Relaxed structures: amorphous SiO2/HfO2 with an oxide layer of 75% Mg and 25% In

Each slab has the added oxide between SiO2 below and HfO2 above. Learned potentials melted, quenched and relaxed it. DFT then relaxed only its middle, for up to 12 steps.

A slab (Hf24In2Mg6O105Si24), relaxed in r2SCAN:
161
Lattice="10.5 0 0 0 10.5 0 0 0 28" pbc="T T F"
O 7.487 4.775 5.368
O 4.785 4.361 5.477
O 6.222 2.207 5.64
O 2.153 3.563 5.837
O 9.976 4.324 5.801
O 9.567 6.902 5.833
Si 6.265 3.812 5.926
O 0.274 1.742 6.127
Si 8.825 5.439 6.131
O 1.538 8.068 6.053
O 9.984 9.557 6.222
O 6.051 10.086 6.2
O 8.296 1.01 6.294
Si 0.625 3.317 6.371
Si 3.409 4.463 6.36
O 2.889 5.972 6.382
O 4.306 8.141 6.457
Si 6.728 1.001 6.624
Si 10.488 8.053 6.571
Si 9.77 0.587 6.715
Si 2.859 7.511 6.822
Si 5.507 8.925 7.203
O 6.395 3.799 7.547
O 8.242 5.737 7.617
O 6.797 7.999 7.641
O 0.604 3.731 7.925
O 3.838 4.085 7.894
O 0.049 7.833 8.223
O 9.853 0.628 8.321
O 6.477 1.127 8.252
Si 7.15 6.618 8.434
O 2.609 7.785 8.405
O 4.895 9.647 8.522
Si 5.287 4.387 8.556
O 5.663 5.964 8.622
Si 1.33 8.173 9.293
Si 5.783 0.228 9.426
Si 0.415 3.302 9.47
O 1.266 9.779 9.544
Si 0.271 0.516 9.619
O 1.117 1.87 9.724
O 7.641 6.872 9.917
O 9.331 3.298 9.976
O 5.23 3.678 9.967
O 7.072 10.144 10.318
O 4.736 0.988 10.425
O 1.253 4.275 10.456
O 9.704 0.487 10.829
O 10.064 6.121 10.764
O 1.707 7.605 10.77
O 9.249 8.559 10.923
Si 8.751 7.013 11.038
Si 8.479 9.985 11.145
Si 8.542 3.448 11.425
Si 5.584 4.24 11.435
O 7.226 4.418 11.383
Si 0.451 5.053 11.616
O 4.751 5.507 11.884
Si 4.422 1.406 11.991
Mg 3.194 6.663 11.957
O 7.942 2.129 12.101
O 9.794 4.09 12.347
O 2.846 1.5 12.438
O 5.194 2.884 12.369
O 8.29 6.672 12.503
Mg 0.927 8.023 12.54
O 1.502 5.694 12.66
O 8.254 10.056 12.752
O 5.268 0.359 12.86
Hf 6.989 1.085 13.52
O 2.623 8.179 13.451
O 0.824 0.231 13.89
Si 1.96 1.434 13.857
O 10.062 8.091 13.938
O 1.147 2.837 14.189
Hf 8.911 6.403 14.347
O 8.004 4.386 14.455
Mg 2.022 4.79 14.502
Hf 9.554 9.964 14.475
O 8.822 1.416 14.66
In 5.929 4.03 14.727
O 6.967 6.91 14.697
O 4.726 8.446 14.847
O 4.052 4.772 14.876
O 0.054 5.207 14.927
O 3.074 1.182 14.998
Si 3.106 8.214 14.989
O 7.194 9.651 14.989
O 6.285 2.022 15.129
Hf 9.697 3.285 15.051
Si 6.291 8.29 15.214
O 2.646 6.801 15.66
O 2.601 9.248 16.261
O 9.048 7.14 16.425
Mg 7.297 0.679 16.547
O 9.514 9.869 16.506
O 2.111 4.535 16.728
Hf 3.686 0.642 16.784
O 10.153 2.338 16.821
O 9.024 4.597 16.824
O 5.847 4.89 16.776
Hf 3.86 5.587 16.818
O 6.248 7.764 16.782
Mg 0.344 5.673 16.942
O 5.539 10.38 16.976
Mg 0.339 0.577 17.288
Hf 7.525 6.04 17.251
O 4.191 2.436 17.49
O 2.005 1.357 17.748
O 7.562 2.072 17.894
O 3.921 7.3 18.04
O 0.627 7.276 18.076
Hf 9.315 8.476 18.147
In 5.871 3.238 18.271
Hf 2.31 3.261 18.283
Hf 9.118 3.282 18.303
Hf 2.26 8.405 18.275
Hf 5.731 8.901 18.326
O 3.886 4.587 18.73
O 7.776 7.227 18.732
O 0.491 9.751 18.742
O 3.845 9.846 18.745
O 7.559 9.771 18.686
O 0.492 4.254 18.762
O 7.515 4.581 18.813
O 2.248 3.335 20.407
O 5.751 3.332 20.405
O 9.245 3.333 20.404
O 2.252 8.584 20.411
O 5.746 8.583 20.404
O 9.247 8.582 20.407
O 2.248 0.612 20.603
O 5.746 0.611 20.604
O 9.248 0.609 20.601
O 2.249 5.863 20.601
O 5.748 5.86 20.599
O 9.249 5.861 20.602
Hf 0.497 4.75 20.889
Hf 3.998 4.748 20.887
Hf 7.497 4.748 20.888
Hf 0.498 9.999 20.892
Hf 3.997 9.997 20.893
Hf 7.496 9.998 20.889
Hf 2.248 2.085 21.991
Hf 5.747 2.085 21.992
Hf 9.247 2.086 21.989
Hf 2.25 7.334 21.993
Hf 5.748 7.335 21.989
Hf 9.248 7.335 21.992
O 0.497 0.94 22.416
O 3.996 0.939 22.418
O 7.498 0.94 22.414
O 0.495 3.382 22.363
O 3.999 3.38 22.363
O 7.498 3.382 22.365
O 0.499 6.189 22.416
O 3.999 6.187 22.414
O 7.498 6.189 22.413
O 0.497 8.63 22.367
O 4.001 8.63 22.369
O 7.495 8.631 22.364

A slab (Hf24In2Mg6O105Si24), relaxed in r2SCAN:
161
Lattice="10.5 0 0 0 10.5 0 0 0 28" pbc="T T F"
O 8.751 1.072 5.15
O 0.899 1.515 5.267
O 9.747 3.645 5.358
O 7.981 8.925 5.428
O 6.188 0.344 5.628
O 9.071 6.394 5.634
O 3.649 1.097 5.682
Si 9.928 2.061 5.738
Si 7.746 10.481 5.867
O 7.373 4.471 6.007
Si 8.949 4.845 6.139
Si 2.13 1.106 6.265
Si 8.864 7.868 6.309
O 10.311 8.581 6.388
Si 5.07 1.144 6.48
O 5.533 2.681 6.647
O 1.906 10.106 6.842
Si 6.373 3.944 7.157
O 9.815 1.931 7.367
O 2.064 2.247 7.399
O 8.029 0.079 7.473
O 5.334 5.141 7.498
Si 0.784 9.171 7.525
O 9.45 4.824 7.696
O 8.181 7.773 7.794
O 4.922 0.519 7.98
O 1.421 7.861 8.211
Si 9.256 0.728 8.306
O 7.304 3.575 8.451
O 10.433 10.126 8.537
O 3.167 4.187 8.647
O 5.808 8.06 8.722
Si 4.35 5.271 8.767
O 3.718 6.763 8.846
Si 2.384 2.801 8.862
Si 8.459 4.643 8.964
Si 7.295 7.471 9.063
O 7.527 5.901 9.312
Si 4.536 0.854 9.485
O 8.59 1.201 9.671
O 3.153 1.65 9.674
Si 4.483 7.956 9.709
O 1.099 3.188 9.769
Si 1.325 7.409 9.817
O 1.084 5.837 9.995
O 4.028 9.801 10.007
O 5.134 4.914 10.135
O 5.677 1.621 10.217
O 9.358 4.338 10.266
O 7.8 8.129 10.446
Si 0.473 4.43 10.606
O 2.741 7.982 10.617
O 0.171 8.183 10.66
In 6.034 3.37 11.144
O 5.269 7.931 11.127
Si 8.136 0.781 11.176
Si 2.963 9.507 11.347
O 1.538 10.229 11.308
O 6.881 10.251 11.423
Si 6.701 8.653 11.518
O 9.453 10.465 11.691
Si 0.162 9.413 11.765
O 7.834 2.174 11.945
O 0.755 4.364 12.178
O 3.696 9.613 12.719
O 5.355 3.665 12.98
O 6.864 8.156 13.015
O 0.288 8.864 13.266
Mg 8.734 2.317 13.727
Si 0.666 4.187 13.857
O 4.244 7.125 13.861
Si 5.806 7.495 14.071
O 0.066 2.728 14.189
O 10.036 5.342 14.289
Si 5.967 3.266 14.401
Mg 0.206 7.256 14.493
O 8.715 0.559 14.554
O 7.574 3.697 14.558
O 2.052 4.482 14.619
O 6.53 6.171 14.572
Hf 3.368 9.113 14.699
In 0.12 0.068 14.934
O 5.837 1.733 14.937
O 2.14 0.129 14.957
Mg 3.711 5.474 14.968
O 5.566 8.785 15.125
O 2 7.77 15.197
Mg 7.015 0.178 15.342
O 8.956 7.471 15.308
Hf 8.226 5.558 15.421
O 5.077 4.035 15.547
O 0.161 1.282 16.815
O 3.894 6.552 16.849
O 0.186 9.175 16.819
O 3.756 1.307 16.914
O 3.683 9.097 16.854
O 7.32 9.395 16.903
Hf 1.936 2.395 17.009
O 0.269 6.662 16.967
O 7.204 6.773 17.021
O 7.231 1.69 17.094
Hf 5.336 2.625 17.108
Hf 5.57 8.028 17.247
Mg 9.162 2.646 17.337
O 8.712 4.614 17.25
Hf 1.951 7.846 17.259
Hf 8.928 8.022 17.264
O 3.293 3.75 17.556
O 0.57 3.631 17.796
O 5.724 4.242 18.276
Hf 0.073 5.402 18.439
Hf 0.19 0.034 18.475
Hf 3.726 0.01 18.474
Hf 7.285 0.238 18.511
Hf 4.016 5.347 18.486
Mg 7.24 5.487 18.561
O 5.503 9.469 18.64
O 1.951 9.337 18.692
O 1.968 1.416 18.822
O 2.01 6.393 18.835
O 8.988 9.461 18.767
O 5.404 1.456 18.937
O 9.01 6.681 18.947
O 9.049 1.486 18.97
O 5.44 6.802 18.954
O 0.237 0.266 20.595
O 3.739 0.261 20.593
O 7.242 0.26 20.593
O 0.245 5.517 20.6
O 3.737 5.509 20.597
O 7.238 5.511 20.595
O 0.24 2.794 20.786
O 3.74 2.787 20.79
O 7.242 2.787 20.789
O 0.242 8.042 20.789
O 3.74 8.036 20.791
O 7.242 8.037 20.79
Hf 1.988 1.676 21.075
Hf 5.489 1.674 21.077
Hf 8.992 1.674 21.078
Hf 1.99 6.924 21.084
Hf 5.49 6.923 21.08
Hf 8.992 6.925 21.079
Hf 0.241 4.26 22.181
Hf 3.739 4.258 22.18
Hf 7.241 4.258 22.178
Hf 0.241 9.512 22.179
Hf 3.741 9.51 22.177
Hf 7.242 9.509 22.178
O 1.989 0.304 22.548
O 5.49 0.302 22.549
O 8.989 0.303 22.553
O 1.988 3.11 22.604
O 5.491 3.11 22.603
O 8.992 3.111 22.606
O 1.99 5.553 22.56
O 5.489 5.551 22.553
O 8.988 5.552 22.55
O 1.99 8.364 22.607
O 5.491 8.361 22.604
O 8.992 8.361 22.606

A slab (Hf24In2Mg6O105Si24), relaxed in r2SCAN:
161
Lattice="10.5 0 0 0 10.5 0 0 0 29" pbc="T T F"
O 8.5 3.417 5.183
O 6.526 1.433 5.701
Si 7.221 2.867 6.102
O 3.839 0.305 6.271
O 5.876 3.805 6.315
Si 9.366 3.855 6.572
Si 5.399 0.698 6.667
O 9.153 5.465 6.724
O 0.466 3.497 6.792
O 6.089 9.77 6.935
O 1.533 9.385 7.122
Si 2.679 0.043 7.418
O 3.312 3.668 7.415
O 8.234 2.994 7.454
O 7.688 7.738 7.513
Si 4.943 3.433 7.626
O 1.906 1.447 7.65
Si 1.785 3.06 7.717
Si 8.811 6.591 7.845
O 5.182 1.82 7.857
O 10.291 7.312 8.037
Si 6.584 8.789 8.102
Si 1.046 8.331 8.301
O 2.461 7.602 8.744
O 5.242 8.067 8.725
O 5.672 4.279 8.805
O 3.459 9.999 8.764
O 8.081 5.749 9.043
O 1.367 3.552 9.213
O 7.314 9.8 9.151
Si 3.756 8.474 9.296
O 0.505 9.265 9.515
Si 6.946 4.772 9.688
O 7.691 3.413 10.148
Si 1.975 3.865 10.731
Si 7.539 9.901 10.748
O 3.558 4.345 10.835
O 3.732 8.437 10.913
O 6.09 5.357 10.977
Si 10.489 8.976 10.998
O 8.897 9.124 11.089
O 7.417 0.961 11.173
Si 7.274 2.553 11.435
O 1.034 4.993 11.38
O 0.492 7.538 11.492
O 1.941 2.502 11.618
O 6.489 8.966 11.556
Si 4.951 4.416 11.696
O 5.681 2.896 11.825
O 0.513 10.262 11.81
O 3.415 0.349 11.975
Si 0.293 6.125 12.305
Si 3.572 9.268 12.285
O 9.205 5.889 12.486
O 8.151 3.177 12.642
Si 2.556 1.512 12.733
Si 6.41 8.517 13.118
Si 0.042 0.201 13.282
O 9.184 1.036 13.333
O 4.736 4.745 13.271
O 2.365 8.861 13.262
O 4.819 8.902 13.349
O 6.642 7.002 13.643
O 1.349 1.039 13.758
O 3.54 2.181 13.823
O 0.905 6.158 13.803
Si 8.548 2.37 14.021
O 7.415 9.429 13.99
Mg 5.323 2.927 14.072
O 10.133 9.428 14.177
In 8.536 6.015 14.361
Mg 5.207 6.121 14.611
O 7.063 2.202 14.676
O 9.62 2.978 14.999
In 2.301 5.297 15.014
Si 8.702 9.265 14.975
O 3.57 6.962 15.145
Hf 3.081 8.913 15.093
O 3.789 0.224 15.354
O 2.197 3.34 15.548
O 8.926 7.742 15.497
Si 3.263 1.868 15.592
O 4.679 2.523 16.073
Mg 0.491 2.519 16.236
O 8.462 5.181 16.184
O 1.503 9.082 16.203
O 8.555 10.275 16.195
O 5.435 5.284 16.294
Mg 0.197 7.628 16.339
Mg 6.502 2.086 16.498
O 2.104 1.332 16.747
O 1.22 5.98 16.683
O 10.409 3.542 17.94
Hf 1.475 10.291 17.92
O 6.831 0.896 17.991
O 10.208 0.916 17.966
O 6.838 3.457 17.952
Hf 8.556 4.727 18.026
O 10.275 8.805 18.009
Hf 5.256 4.944 18.119
O 6.794 8.866 18.064
O 3.387 9.402 18.128
Hf 8.48 10.153 18.219
O 3.27 4.159 18.279
Hf 1.382 5.017 18.394
Mg 5.224 10.205 18.398
O 7.108 5.906 18.82
O 9.939 5.999 18.841
O 4.73 6.729 19.012
O 1.819 6.666 19.448
O 1.751 1.304 19.457
O 4.839 1.339 19.453
Hf 6.787 2.243 19.617
Hf 10.293 2.229 19.586
Hf 6.633 7.676 19.57
Hf 3.329 8.043 19.598
Hf 3.317 2.594 19.65
Hf 10.446 7.725 19.665
O 8.537 1.044 19.839
O 8.587 3.606 19.984
O 8.553 8.675 20.004
O 1.499 9.109 20.044
O 1.432 3.757 20.13
O 5.166 3.77 20.092
O 5.1 9.021 20.15
O 3.307 2.557 21.739
O 6.803 2.561 21.742
O 10.309 2.564 21.738
O 3.308 7.809 21.73
O 6.808 7.812 21.735
O 10.308 7.814 21.738
O 3.308 5.083 21.926
O 6.809 5.087 21.929
O 10.307 5.091 21.936
O 3.309 10.335 21.933
O 6.81 10.34 21.927
O 10.309 10.341 21.925
Hf 1.555 3.972 22.221
Hf 5.058 3.968 22.22
Hf 8.559 3.975 22.223
Hf 1.558 9.223 22.217
Hf 5.06 9.222 22.217
Hf 8.559 9.223 22.217
Hf 3.309 1.306 23.323
Hf 6.809 1.306 23.323
Hf 10.31 1.307 23.319
Hf 3.309 6.556 23.314
Hf 6.809 6.559 23.318
Hf 10.309 6.561 23.323
O 1.557 0.157 23.746
O 5.061 0.159 23.744
O 8.559 0.158 23.745
O 1.554 2.599 23.695
O 5.054 2.601 23.699
O 8.56 2.599 23.693
O 1.56 5.41 23.747
O 5.058 5.41 23.741
O 1.56 7.851 23.689
O 5.057 7.851 23.688
O 8.558 7.853 23.691
O 8.556 5.411 23.752

A slab (Hf24In2Mg6O105Si24), relaxed in r2SCAN:
161
Lattice="10.5 0 0 0 10.5 0 0 0 28" pbc="T T F"
O 1.021 2.878 5.203
O 8.848 3.365 5.182
O 9.662 0.844 5.333
O 8.934 8.699 5.33
O 3.728 3.622 5.368
O 1.872 5.429 5.389
O 8.555 5.945 5.412
O 5.6 1.878 5.671
Si 10.038 2.383 5.722
O 6.349 4.383 5.664
Si 2.183 3.877 5.798
Si 7.954 4.515 5.929
O 3.03 7.819 6.017
Si 5.149 3.364 6.116
Si 9.135 7.288 6.131
Si 8.817 10.15 6.065
O 4.617 9.996 6.185
O 7.244 10.468 6.181
Si 1.817 6.752 6.344
O 0.26 7.228 6.309
Si 5.798 0.552 6.561
Si 4.233 8.568 6.851
O 5.679 7.827 7.046
O 10.024 2.492 7.35
O 2.139 3.711 7.419
O 8.171 4.303 7.544
O 8.223 7.359 7.49
O 9.385 9.998 7.566
O 4.959 3.397 7.744
O 2.187 6.271 7.856
O 5.723 0.973 8.143
Si 6.803 7.678 8.215
Si 9.48 3.697 8.292
O 0.044 4.913 8.395
O 3.749 8.803 8.366
O 1.15 9.013 8.363
Si 1.66 4.864 8.451
Si 10.202 9.527 8.847
Si 5.301 2.363 8.931
O 6.582 6.183 9.029
O 6.864 8.815 9.311
Si 2.478 8.856 9.379
O 10.19 0.53 9.672
O 9.063 3.132 9.694
O 6.321 3.367 9.726
O 4.13 1.942 9.959
O 2.139 4.529 9.961
Si 6.368 4.973 10.112
O 9.692 8.584 10.075
O 2.684 10.25 10.208
O 2.367 7.628 10.377
O 5.367 10.322 10.672
Si 3.946 0.558 10.82
Mg 3.254 6.046 10.92
Si 6.438 9.154 10.874
O 5.094 5.386 10.999
Si 10.243 1.302 11.111
O 0.929 2.388 11.128
Si 8.916 3.725 11.185
O 7.677 4.804 11.228
Si 1.539 3.943 11.479
O 10.284 4.548 11.546
Si 9.322 9.233 11.547
O 7.818 9.795 11.519
O 5.962 7.938 11.744
O 8.922 2.207 11.89
O 10.255 10.478 12.099
O 2.887 3.283 12.238
Mg 0.266 6.409 12.237
O 1.899 5.428 12.261
O 3.738 0.728 12.402
O 9.555 7.965 12.526
Mg 5.833 6.306 12.637
Si 3.615 3.687 13.608
O 6.143 0.47 13.743
O 4.628 4.99 13.652
Si 4.61 0.848 13.779
Mg 7.82 1.405 13.827
O 4.602 2.49 14.112
O 10.288 5.982 14.12
O 7.023 6.321 14.246
In 8.776 7.377 14.339
O 10.387 2.763 14.399
O 2.538 3.767 14.842
O 3.663 0.036 14.85
O 8.873 0.061 14.886
Hf 0.531 4.421 15.029
In 6.124 4.563 15.06
Mg 0.162 1.022 15.209
O 7.476 2.997 15.188
O 9.148 8.098 16.289
O 1.08 9.526 16.37
O 1.668 1.645 16.573
O 4.535 4.743 16.642
Hf 2.959 10.337 16.65
O 9.742 4.553 16.663
O 1.755 5.044 16.75
Hf 8.362 10.152 16.728
O 9.581 1.487 16.904
O 4.177 1.61 16.902
O 7.176 5.129 16.913
Hf 2.973 3.287 16.968
O 3.724 8.418 16.953
Hf 8.213 3.059 17.081
Mg 2.908 6.611 17.201
O 6.852 8.727 17.244
O 7.062 1.062 17.301
Hf 7.961 6.887 17.433
Hf 0.566 8.797 18.205
Hf 0.368 5.045 18.322
O 1.301 6.947 18.292
Hf 5.193 8.341 18.347
Hf 0.49 1.592 18.362
Hf 5.467 1.588 18.379
Hf 5.582 4.955 18.395
O 6.727 3.246 18.488
O 1.564 3.298 18.527
O 9.423 9.993 18.584
O 1.693 10.377 18.681
O 9.499 3.211 18.831
O 4.193 3.304 18.809
O 4.104 6.563 18.79
O 9.335 6.554 18.772
O 6.542 6.758 18.791
O 4.537 10.236 18.755
O 0.097 1.459 20.453
O 5.35 1.462 20.472
O 0.098 4.954 20.456
O 5.348 4.96 20.471
O 0.098 8.46 20.454
O 5.35 8.456 20.471
O 8.068 4.957 20.65
O 8.069 8.455 20.647
O 2.822 1.458 20.659
O 8.069 1.455 20.656
O 2.823 4.955 20.662
O 2.824 8.46 20.661
Hf 9.186 3.207 20.934
Hf 9.188 6.706 20.934
Hf 9.186 10.206 20.933
Hf 3.94 3.206 20.958
Hf 3.941 6.708 20.955
Hf 3.938 10.209 20.954
Hf 1.345 1.456 22.043
Hf 1.349 4.953 22.044
Hf 1.349 8.457 22.042
Hf 6.607 8.453 22.049
Hf 6.605 1.454 22.054
Hf 6.605 4.956 22.051
O 0.055 3.205 22.409
O 5.311 3.21 22.431
O 0.056 6.707 22.409
O 5.309 6.707 22.431
O 0.053 10.212 22.408
O 5.309 10.209 22.426
O 2.497 3.203 22.479
O 7.753 3.207 22.467
O 2.496 6.706 22.471
O 7.754 6.706 22.465
O 2.494 10.206 22.475
O 7.753 10.2 22.468

A slab (Hf24In2Mg6O105Si24), relaxed in r2SCAN:
161
Lattice="10.5 0 0 0 10.5 0 0 0 28" pbc="T T F"
O 0.058 4.29 5.069
O 0.013 8.662 5.061
O 8.322 10.027 5.139
O 9.067 2.102 5.177
O 1.52 6.485 5.311
O 8.272 7.332 5.334
O 2.605 4.09 5.434
O 2.578 8.879 5.4
O 6.614 1.457 5.458
O 8.034 4.657 5.531
Si 9.26 3.594 5.737
Si 9.034 8.709 5.71
Si 8.101 0.973 5.813
Si 1.323 4.971 5.808
Si 1.286 8.006 5.789
O 4.821 10.1 5.824
O 4.25 2.17 5.918
O 4.728 7.453 5.955
Si 5.319 1.043 6.314
Si 3.852 3.66 6.346
O 4.949 4.838 6.256
Si 8.076 6.075 6.338
Si 3.943 8.838 6.25
Si 5.199 6.271 6.96
O 6.773 6.34 7.222
O 9.126 8.83 7.335
O 8.233 0.871 7.436
O 9.481 3.463 7.355
O 1.112 4.947 7.436
O 9.29 6.03 7.419
O 1.049 8.034 7.401
O 3.565 8.89 7.83
O 5.707 0.946 7.904
O 3.523 3.583 7.906
Si 10.117 4.784 8.059
Si 10.39 8.672 8.337
O 4.507 6.543 8.408
O 0.346 10.177 8.627
Si 7.152 0.854 8.655
O 1.491 1.993 8.683
Si 3.99 7.98 9.061
Si 2.759 2.957 9.175
O 7.132 2.345 9.441
Si 1.146 0.622 9.629
O 10.056 4.695 9.623
Mg 6.494 6.693 9.66
O 10.19 7.791 9.672
O 7.575 10.248 9.674
O 5.374 8.326 9.757
O 2.723 7.73 10.006
O 2.357 4.249 10.116
O 2.592 10.473 10.06
O 3.751 2.194 10.197
O 6.353 4.885 10.404
Si 6.953 3.329 10.689
O 7.812 7.674 10.697
O 0.323 0.674 11.034
Si 3.551 0.833 11.118
Si 9.365 7.606 11.067
In 6.467 9.434 11.13
Si 9.705 4.496 11.177
O 8.442 3.556 11.354
O 4.92 0.174 11.498
Si 1.975 4.542 11.642
Si 2.859 7.312 11.558
O 9.507 6.031 11.707
O 4.296 6.587 11.74
O 1.718 6.152 11.846
O 5.905 2.99 11.868
O 0.509 3.916 11.965
Hf 5.207 4.826 12.235
O 10.093 8.404 12.294
O 2.589 1.035 12.418
O 2.483 8.545 12.549
Hf 1.032 10.309 12.722
O 3.157 4.249 12.769
O 6.714 8.709 12.984
O 6.533 5.241 13.547
Mg 10.331 6.68 13.453
O 10.343 0.344 14.237
Si 6.387 9.314 14.382
O 8.221 3.342 14.535
Si 7.714 4.826 14.622
O 8.806 6.051 14.6
O 1.385 6.687 14.624
In 3.005 8.177 14.628
Hf 2.494 5.078 14.706
O 2.171 10.1 14.745
O 7.313 0.117 14.848
O 4.12 6.436 14.759
O 4.828 9.694 14.784
Mg 8.901 1.608 14.909
O 1.099 3.702 14.935
O 6.732 8.261 15.605
Mg 8.575 7.583 15.78
Mg 5.641 6.619 15.995
O 6.771 4.947 16.051
Hf 3.717 0.3 16.2
Hf 0.676 10.33 16.2
O 5.175 1.688 16.333
O 10.034 8.719 16.398
O 10.154 1.534 16.597
O 2.923 4.526 16.554
Hf 6.67 0.113 16.775
O 2.183 1.334 16.846
Hf 1.051 3.159 16.814
O 2.689 8.958 16.862
O 7.608 1.839 17.117
Hf 6.299 3.303 17.184
O 9.942 4.152 17.353
O 8.272 7.029 17.581
O 4.641 6.657 17.678
O 4.951 9.929 17.717
O 8.082 9.931 17.859
Mg 9.124 1.214 18.334
Hf 3.466 5.068 18.439
Hf 3.715 8.297 18.424
O 4.85 3.545 18.516
Hf 8.923 5.399 18.478
Hf 9.474 8.562 18.462
O 0.379 10.06 18.565
O 1.848 3.798 18.759
O 7.307 3.937 18.858
O 10.395 6.869 18.987
O 2.564 6.758 19.245
O 7.828 1.145 19.863
O 10.431 1.692 19.946
O 2.966 9.421 19.972
O 10.096 4.783 20.151
O 7.927 5.98 20.186
O 8.099 8.811 20.241
O 4.511 5.194 20.302
O 5.415 8.569 20.383
Hf 1.018 3.363 20.547
Hf 1.304 0.018 20.583
Hf 6.002 3.676 20.568
O 5.307 1.754 20.723
Hf 6.444 10.414 20.65
Hf 0.91 6.625 20.805
O 0.452 8.594 20.919
O 2.331 1.914 21.074
Hf 6.582 7.098 21.33
Hf 9.002 1.599 21.493
O 7.635 3.094 21.615
O 1.946 4.82 21.553
Hf 8.79 4.907 21.71
Hf 3.79 8.734 21.786
O 6.512 5.17 22.017
O 2.493 7.148 22.012
Hf 9.175 8.878 21.952
O 10.322 0.15 22.104
O 10.098 3.288 22.136
Hf 3.8 5.407 22.117
O 7.824 0.056 22.159
Hf 3.917 1.505 22.156
O 9.873 6.567 22.196
O 2.595 10.296 22.316
O 5.108 10.315 22.276
O 4.879 7.12 22.549
O 4.247 3.455 22.631
O 7.641 7.856 22.723

A slab (Hf24In2Mg6O105Si24), relaxed in r2SCAN:
161
Lattice="10.5 0 0 0 10.5 0 0 0 28" pbc="T T F"
O 4.976 3.59 5.344
O 7.311 4.863 5.395
O 5.118 6.359 5.404
O 5.819 0.955 5.545
O 6.064 8.851 5.456
O 8.697 2.614 5.65
O 8.28 0.032 5.676
O 0.345 1.408 5.722
O 3.318 1.573 5.822
Si 5.746 4.946 5.86
Si 4.845 2.131 6.096
Si 5.002 7.804 6.134
O 3.46 8.271 6.059
Si 6.719 10.214 6.081
Si 9.296 1.217 6.226
Si 8.514 4.124 6.207
O 9.864 5.05 6.153
Si 1.825 1.175 6.4
O 1.703 10.051 6.405
O 1.164 7.209 6.611
Si 2.095 8.552 6.886
Si 0.31 5.913 7.185
O 5.679 4.941 7.493
O 5.481 2.404 7.606
O 1.847 2.175 7.688
O 7.958 3.794 7.704
O 5.318 7.782 7.734
O 6.62 9.999 7.718
O 9.252 0.925 7.855
O 1.253 4.799 7.917
Si 6.4 3.652 8.177
O 9.771 6.56 8.21
O 2.117 8.838 8.484
Si 1.799 3.466 8.666
Si 5.643 9.071 8.667
O 8.858 8.914 8.884
O 4.357 10.012 8.985
Si 9.123 10.487 9.181
O 3.106 3.884 9.477
Si 9.506 7.544 9.469
Si 2.908 9.71 9.613
O 6.46 3.628 9.778
O 0.098 0.142 9.851
O 0.799 2.833 9.886
O 2.51 0.737 10.011
O 0.469 7.666 10.093
O 6.321 8.69 10.054
O 8.163 0.43 10.393
Si 1.06 1.279 10.41
O 6.07 6.171 10.366
O 2.75 6.251 10.55
O 8.441 7.12 10.611
Si 3.158 4.709 10.898
Si 6.867 7.454 10.949
Si 6.129 4.671 10.973
Si 1.764 7.459 11.02
O 2.695 8.812 10.951
O 4.618 4.366 11.451
Si 8.09 0.804 11.988
O 0.912 1.461 12.017
O 8.426 2.368 12.037
O 2.158 4.237 12.062
Mg 0.399 3.535 12.159
O 7.073 4.713 12.265
O 6.714 0.186 12.524
O 1.138 7.238 12.46
O 6.548 7.752 12.508
O 9.32 0.157 13.047
O 10.029 5.112 13.012
Si 0.16 1.068 13.465
In 8.474 3.694 13.617
Si 0.103 6.571 13.593
Mg 6.4 5.783 13.73
Mg 2.535 5.038 13.843
O 4.382 5.631 13.848
Hf 5.834 9.385 13.759
O 10.309 2.569 13.949
O 9.443 7.549 14.04
O 3.953 8.239 13.974
O 4.278 0.258 14.148
O 1.117 0.211 14.428
Mg 2.7 9.54 14.552
O 1.287 6.318 14.679
Si 4.33 6.909 14.815
Mg 9.071 9.254 14.772
In 3.816 2.035 14.956
O 2.48 3.562 15.039
O 7.14 4.242 15.029
O 5.973 7.237 15.017
O 7.158 9.853 15.113
O 3.578 6.604 16.202
O 5.204 2.043 16.546
O 2.291 8.977 16.467
O 10.078 9.433 16.487
O 2.613 1.588 16.647
Mg 1.607 6.97 16.56
O 7.726 1.769 16.725
O 0.044 1.869 16.745
Hf 1.336 3.429 16.781
O 0.493 5.229 16.848
O 5.132 9.016 16.834
Hf 6.656 3.576 16.943
O 5.488 5.236 16.944
Hf 1.232 0.119 17.031
Hf 6.385 7.122 17.016
Hf 6.681 0.009 17.125
O 8.043 6.067 17.226
O 7.595 8.646 17.43
O 2.858 3.749 18.054
Hf 3.692 8.777 18.208
Hf 3.986 1.843 18.288
Hf 9.157 1.913 18.253
O 8.159 3.704 18.288
Hf 9.546 5.328 18.25
Hf 3.958 5.46 18.262
Hf 9.321 8.991 18.298
O 2.656 7.022 18.443
O 2.755 0.048 18.527
O 8.097 0.187 18.602
O 0.118 0.117 18.744
O 5.363 0.337 18.69
O 0.144 3.514 18.736
O 5.339 3.48 18.747
O 5.279 7.146 18.736
O 10.289 7.209 18.694
O 4.151 1.885 20.392
O 9.402 1.881 20.391
O 4.153 5.378 20.387
O 9.4 5.383 20.387
O 4.151 8.894 20.384
O 9.399 8.893 20.383
O 1.426 1.883 20.59
O 6.676 1.88 20.581
O 1.423 5.38 20.584
O 6.674 5.376 20.588
O 1.424 8.884 20.581
O 6.673 8.879 20.584
Hf 0.307 0.133 20.875
Hf 5.557 0.13 20.873
Hf 0.31 3.629 20.879
Hf 5.558 3.626 20.878
Hf 0.311 7.133 20.871
Hf 5.563 7.128 20.874
Hf 2.894 1.881 21.978
Hf 8.141 1.877 21.974
Hf 2.896 5.38 21.97
Hf 8.146 5.377 21.972
Hf 2.895 8.885 21.968
Hf 8.146 8.882 21.97
O 4.184 0.133 22.346
O 9.433 0.129 22.348
O 9.433 3.632 22.347
O 4.187 7.134 22.34
O 9.438 7.134 22.34
O 1.742 0.13 22.402
O 6.99 0.13 22.399
O 1.745 3.634 22.405
O 4.186 3.632 22.35
O 6.993 3.625 22.403
O 1.749 7.133 22.393
O 6.999 7.128 22.399
